Relaxed structures from a DFT study of CHNH2 adsorbed on Si-terminated tetragonal WSi2(112)

They can include metastable forms and reference structures, such as a clean host or a free molecule. Learned potentials proposed many of the starting structures, and made any amorphous part.

A slab (CH3NSi60W24), relaxed in rev-vdW-DF2 with the first 48 atoms held:
89
Lattice="12.8777 0 0 -3.2607 9.6582 0 0 0 25" pbc="T T F"
Si 3.079 3.092 6
Si 9.518 3.092 6
Si -0.154 6.311 6
Si 6.285 6.311 6
Si 3.051 9.531 6
Si 9.49 9.531 6
Si 5.51 2.3 6.67
Si 11.949 2.3 6.67
Si 2.276 5.519 6.67
Si 8.715 5.519 6.67
Si -0.957 8.739 6.67
Si 5.482 8.739 6.67
W 1.479 1.485 7.322
W 7.918 1.485 7.322
W 4.685 4.705 7.322
W 11.124 4.705 7.322
W 1.451 7.924 7.322
W 7.89 7.924 7.322
Si 3.887 0.671 7.973
Si 10.326 0.671 7.973
Si 0.654 3.89 7.973
Si 7.093 3.89 7.973
Si 3.86 7.109 7.973
Si 10.299 7.109 7.973
Si 3.085 3.098 8.643
Si 9.524 3.098 8.643
Si -0.148 6.317 8.643
Si 6.29 6.317 8.643
Si 3.057 9.537 8.643
Si 9.496 9.537 8.643
W 5.493 2.283 9.294
W 11.932 2.283 9.294
W 2.26 5.503 9.294
W 8.699 5.503 9.294
W -0.973 8.722 9.294
W 5.465 8.722 9.294
Si 1.462 1.468 9.946
Si 7.901 1.468 9.946
Si 4.668 4.688 9.946
Si 11.107 4.688 9.946
Si 1.435 7.907 9.946
Si 7.874 7.907 9.946
Si 3.893 0.676 10.616
Si 10.332 0.676 10.616
Si 0.66 3.896 10.616
Si 7.099 3.896 10.616
Si 3.866 7.115 10.616
Si 10.304 7.115 10.616
W 3.076 3.095 11.272
W 9.515 3.093 11.266
W -0.156 6.309 11.257
W 6.274 6.314 11.31
W 3.054 9.525 11.301
W 9.491 9.528 11.273
Si 5.492 2.299 11.888
Si 11.953 2.301 11.881
Si 2.27 5.513 11.895
Si 8.715 5.524 11.897
Si -0.958 8.732 11.878
Si 5.499 8.698 11.906
Si 7.894 1.508 12.64
Si 4.652 4.699 12.737
Si 11.108 4.685 12.724
Si 1.42 7.898 12.725
Si 1.456 1.47 12.765
Si 7.871 7.922 12.817
W 3.924 0.703 13.191
W 10.36 0.727 13.181
W 0.673 3.916 13.175
W 7.135 3.89 13.164
W 3.867 7.144 13.229
W 10.342 7.139 13.168
Si 3.047 3.133 13.885
Si 9.499 3.082 13.878
Si 6.506 6.201 13.936
Si -0.207 6.321 13.87
Si 2.952 9.499 13.931
Si 9.462 9.53 13.886
Si 11.962 2.394 14.395
Si 5.435 2.483 14.399
Si 8.907 5.458 14.441
Si 2.109 5.712 14.418
Si -1.01 8.891 14.392
Si 5.249 9.239 14.364
C 5.126 6.755 15.067
H 4.795 5.947 15.735
N 5.361 8.012 15.865
H 6.24 8.022 16.404
H 4.577 8.165 16.515

A slab (CH3NSi60W24), relaxed in rev-vdW-DF2 with the first 48 atoms held:
89
Lattice="12.8777 0 0 -3.2607 9.6582 0 0 0 25" pbc="T T F"
Si 3.079 3.092 6
Si 9.518 3.092 6
Si -0.154 6.311 6
Si 6.285 6.311 6
Si 3.051 9.531 6
Si 9.49 9.531 6
Si 5.51 2.3 6.67
Si 11.949 2.3 6.67
Si 2.276 5.519 6.67
Si 8.715 5.519 6.67
Si -0.957 8.739 6.67
Si 5.482 8.739 6.67
W 1.479 1.485 7.322
W 7.918 1.485 7.322
W 4.685 4.705 7.322
W 11.124 4.705 7.322
W 1.451 7.924 7.322
W 7.89 7.924 7.322
Si 3.887 0.671 7.973
Si 10.326 0.671 7.973
Si 0.654 3.89 7.973
Si 7.093 3.89 7.973
Si 3.86 7.109 7.973
Si 10.299 7.109 7.973
Si 3.085 3.098 8.643
Si 9.524 3.098 8.643
Si -0.148 6.317 8.643
Si 6.29 6.317 8.643
Si 3.057 9.537 8.643
Si 9.496 9.537 8.643
W 5.493 2.283 9.294
W 11.932 2.283 9.294
W 2.26 5.503 9.294
W 8.699 5.503 9.294
W -0.973 8.722 9.294
W 5.465 8.722 9.294
Si 1.462 1.468 9.946
Si 7.901 1.468 9.946
Si 4.668 4.688 9.946
Si 11.107 4.688 9.946
Si 1.435 7.907 9.946
Si 7.874 7.907 9.946
Si 3.893 0.676 10.616
Si 10.332 0.676 10.616
Si 0.66 3.896 10.616
Si 7.099 3.896 10.616
Si 3.866 7.115 10.616
Si 10.304 7.115 10.616
W 3.079 3.085 11.281
W 9.512 3.091 11.27
W -0.142 6.324 11.329
W 6.28 6.304 11.273
W 3.047 9.531 11.268
W 9.483 9.528 11.274
Si 5.513 2.29 11.88
Si 11.941 2.288 11.876
Si 2.272 5.509 11.898
Si 8.709 5.512 11.879
Si -0.963 8.733 11.88
Si 5.478 8.74 11.878
Si 1.456 7.952 12.646
Si 1.436 1.47 12.744
Si 4.656 4.683 12.745
Si 11.062 4.666 12.711
Si 7.885 1.473 12.772
Si 7.856 7.909 12.755
W 3.912 0.703 13.18
W 10.357 0.698 13.183
W 0.686 3.91 13.165
W 7.125 3.924 13.184
W 3.889 7.133 13.18
W 10.343 7.145 13.192
Si 3.025 3.09 13.904
Si 9.468 3.099 13.899
Si 6.226 6.312 13.887
Si 3.004 9.526 13.879
Si 9.431 9.553 13.891
Si -0.318 6.141 13.971
Si 5.405 2.53 14.38
Si 11.847 2.529 14.374
Si 8.604 5.759 14.382
Si 5.398 8.922 14.374
Si -1.095 8.999 14.368
Si 2.259 5.679 14.453
C 0.825 6.428 15.551
H 1.39 8.407 15.745
H 0.44 5.635 16.215
N 0.803 7.694 16.189
H 0.933 7.679 17.201

A slab (CH3NSi60W24), relaxed in rev-vdW-DF2 with the first 48 atoms held:
89
Lattice="12.8777 0 0 -3.2607 9.6582 0 0 0 25" pbc="T T F"
Si 3.079 3.092 6
Si 9.518 3.092 6
Si -0.154 6.311 6
Si 6.285 6.311 6
Si 3.051 9.531 6
Si 9.49 9.531 6
Si 5.51 2.3 6.67
Si 11.949 2.3 6.67
Si 2.276 5.519 6.67
Si 8.715 5.519 6.67
Si -0.957 8.739 6.67
Si 5.482 8.739 6.67
W 1.479 1.485 7.322
W 7.918 1.485 7.322
W 4.685 4.705 7.322
W 11.124 4.705 7.322
W 1.451 7.924 7.322
W 7.89 7.924 7.322
Si 3.887 0.671 7.973
Si 10.326 0.671 7.973
Si 0.654 3.89 7.973
Si 7.093 3.89 7.973
Si 3.86 7.109 7.973
Si 10.299 7.109 7.973
Si 3.085 3.098 8.643
Si 9.524 3.098 8.643
Si -0.148 6.317 8.643
Si 6.29 6.317 8.643
Si 3.057 9.537 8.643
Si 9.496 9.537 8.643
W 5.493 2.283 9.294
W 11.932 2.283 9.294
W 2.26 5.503 9.294
W 8.699 5.503 9.294
W -0.973 8.722 9.294
W 5.465 8.722 9.294
Si 1.462 1.468 9.946
Si 7.901 1.468 9.946
Si 4.668 4.688 9.946
Si 11.107 4.688 9.946
Si 1.435 7.907 9.946
Si 7.874 7.907 9.946
Si 3.893 0.676 10.616
Si 10.332 0.676 10.616
Si 0.66 3.896 10.616
Si 7.099 3.896 10.616
Si 3.866 7.115 10.616
Si 10.304 7.115 10.616
W 3.081 3.085 11.282
W 9.513 3.093 11.271
W -0.144 6.322 11.317
W 6.282 6.304 11.272
W 3.046 9.531 11.268
W 9.484 9.527 11.271
Si 5.511 2.29 11.88
Si 11.938 2.291 11.876
Si 2.269 5.514 11.891
Si 8.711 5.512 11.882
Si -0.96 8.73 11.882
Si 5.479 8.741 11.877
Si 1.435 1.471 12.745
Si 4.66 4.684 12.745
Si 11.077 4.68 12.734
Si 1.451 7.939 12.679
Si 7.887 1.471 12.77
Si 7.858 7.905 12.754
W 3.916 0.698 13.184
W 10.356 0.7 13.185
W 0.684 3.909 13.161
W 7.122 3.923 13.183
W 3.891 7.132 13.176
W 10.341 7.145 13.191
Si 3.032 3.091 13.903
Si 9.471 3.101 13.894
Si 6.233 6.31 13.886
Si 3.018 9.528 13.874
Si 9.426 9.551 13.882
Si -0.259 6.191 13.967
Si 5.434 2.491 14.385
Si 11.855 2.527 14.374
Si 8.622 5.734 14.389
Si 5.423 8.885 14.374
Si -1.116 9.014 14.36
Si 2.288 5.635 14.455
C 0.97 6.335 15.647
H 1.509 8.298 15.926
H 0.481 5.527 16.216
N 1.144 7.484 16.425
H 0.363 7.738 17.03

A slab (CH3NSi60W24), relaxed in rev-vdW-DF2 with the first 48 atoms held:
89
Lattice="12.8777 0 0 -3.2607 9.6582 0 0 0 25" pbc="T T F"
Si 3.079 3.092 6
Si 9.518 3.092 6
Si -0.154 6.311 6
Si 6.285 6.311 6
Si 3.051 9.531 6
Si 9.49 9.531 6
Si 5.51 2.3 6.67
Si 11.949 2.3 6.67
Si 2.276 5.519 6.67
Si 8.715 5.519 6.67
Si -0.957 8.739 6.67
Si 5.482 8.739 6.67
W 1.479 1.485 7.322
W 7.918 1.485 7.322
W 4.685 4.705 7.322
W 11.124 4.705 7.322
W 1.451 7.924 7.322
W 7.89 7.924 7.322
Si 3.887 0.671 7.973
Si 10.326 0.671 7.973
Si 0.654 3.89 7.973
Si 7.093 3.89 7.973
Si 3.86 7.109 7.973
Si 10.299 7.109 7.973
Si 3.085 3.098 8.643
Si 9.524 3.098 8.643
Si -0.148 6.317 8.643
Si 6.29 6.317 8.643
Si 3.057 9.537 8.643
Si 9.496 9.537 8.643
W 5.493 2.283 9.294
W 11.932 2.283 9.294
W 2.26 5.503 9.294
W 8.699 5.503 9.294
W -0.973 8.722 9.294
W 5.465 8.722 9.294
Si 1.462 1.468 9.946
Si 7.901 1.468 9.946
Si 4.668 4.688 9.946
Si 11.107 4.688 9.946
Si 1.435 7.907 9.946
Si 7.874 7.907 9.946
Si 3.893 0.676 10.616
Si 10.332 0.676 10.616
Si 0.66 3.896 10.616
Si 7.099 3.896 10.616
Si 3.866 7.115 10.616
Si 10.304 7.115 10.616
W 3.071 3.089 11.274
W 9.513 3.092 11.267
W -0.16 6.311 11.27
W 6.284 6.304 11.281
W 3.063 9.544 11.329
W 9.486 9.523 11.273
Si 5.503 2.295 11.88
Si 11.945 2.301 11.878
Si 2.268 5.508 11.876
Si 8.719 5.509 11.881
Si -0.963 8.731 11.88
Si 5.477 8.728 11.899
Si 7.923 1.513 12.647
Si 4.642 4.69 12.745
Si 1.39 7.886 12.712
Si 7.862 7.902 12.744
Si 1.445 1.471 12.755
Si 11.091 4.692 12.771
W 3.931 0.707 13.192
W 10.356 0.694 13.18
W 0.684 3.918 13.183
W 7.118 3.922 13.181
W 3.89 7.129 13.164
W 10.33 7.143 13.183
Si 3.019 3.115 13.891
Si 9.471 3.087 13.878
Si -0.204 6.318 13.898
Si 6.232 6.311 13.904
Si 9.432 9.531 13.887
Si 2.889 9.361 13.972
Si 11.864 2.482 14.375
Si 5.371 2.561 14.368
Si 2.176 5.747 14.375
Si 8.615 5.745 14.38
Si -1.068 8.978 14.382
Si 5.47 8.893 14.453
C 4.036 9.64 15.553
H 7.867 1.958 15.754
N 7.281 1.245 16.198
H 3.65 8.845 16.213
H 7.42 1.222 17.209

A slab (CH3NSi60W24), relaxed in rev-vdW-DF2 with the first 48 atoms held:
89
Lattice="12.8777 0 0 -3.2607 9.6582 0 0 0 25" pbc="T T F"
Si 3.079 3.092 6
Si 9.518 3.092 6
Si -0.154 6.311 6
Si 6.285 6.311 6
Si 3.051 9.531 6
Si 9.49 9.531 6
Si 5.51 2.3 6.67
Si 11.949 2.3 6.67
Si 2.276 5.519 6.67
Si 8.715 5.519 6.67
Si -0.957 8.739 6.67
Si 5.482 8.739 6.67
W 1.479 1.485 7.322
W 7.918 1.485 7.322
W 4.685 4.705 7.322
W 11.124 4.705 7.322
W 1.451 7.924 7.322
W 7.89 7.924 7.322
Si 3.887 0.671 7.973
Si 10.326 0.671 7.973
Si 0.654 3.89 7.973
Si 7.093 3.89 7.973
Si 3.86 7.109 7.973
Si 10.299 7.109 7.973
Si 3.085 3.098 8.643
Si 9.524 3.098 8.643
Si -0.148 6.317 8.643
Si 6.29 6.317 8.643
Si 3.057 9.537 8.643
Si 9.496 9.537 8.643
W 5.493 2.283 9.294
W 11.932 2.283 9.294
W 2.26 5.503 9.294
W 8.699 5.503 9.294
W -0.973 8.722 9.294
W 5.465 8.722 9.294
Si 1.462 1.468 9.946
Si 7.901 1.468 9.946
Si 4.668 4.688 9.946
Si 11.107 4.688 9.946
Si 1.435 7.907 9.946
Si 7.874 7.907 9.946
Si 3.893 0.676 10.616
Si 10.332 0.676 10.616
Si 0.66 3.896 10.616
Si 7.099 3.896 10.616
Si 3.866 7.115 10.616
Si 10.304 7.115 10.616
W 3.075 3.088 11.273
W 9.515 3.096 11.279
W -0.16 6.31 11.28
W 6.285 6.306 11.272
W 3.048 9.527 11.272
W 9.49 9.521 11.274
Si 5.499 2.298 11.877
Si 11.941 2.303 11.881
Si 2.272 5.517 11.881
Si 8.71 5.532 11.901
Si -0.971 8.732 11.882
Si 5.486 8.731 11.88
Si 7.899 1.444 12.742
Si 1.475 1.456 12.747
Si 1.452 7.897 12.743
Si 4.67 4.672 12.766
Si 11.103 4.679 12.774
Si 7.88 7.883 12.769
W 3.923 0.712 13.182
W 10.363 0.698 13.179
W 0.682 3.925 13.182
W 7.114 3.917 13.173
W 3.893 7.144 13.178
W 10.332 7.154 13.232
Si 3.084 3.049 13.889
Si 9.53 2.99 13.88
Si -0.131 6.265 13.89
Si 6.294 6.273 13.887
Si 3.064 9.489 13.889
Si 9.512 9.487 13.88
Si -0.646 2.157 14.384
Si 5.735 2.21 14.378
Si 8.955 5.241 14.419
Si 2.506 5.424 14.388
Si -0.679 8.635 14.371
Si 5.666 8.665 14.391
C 9.723 6.582 15.454
H 8.091 7.783 15.813
H 10.598 6.22 16.01
N 9.003 7.555 16.222
H 8.863 7.269 17.195
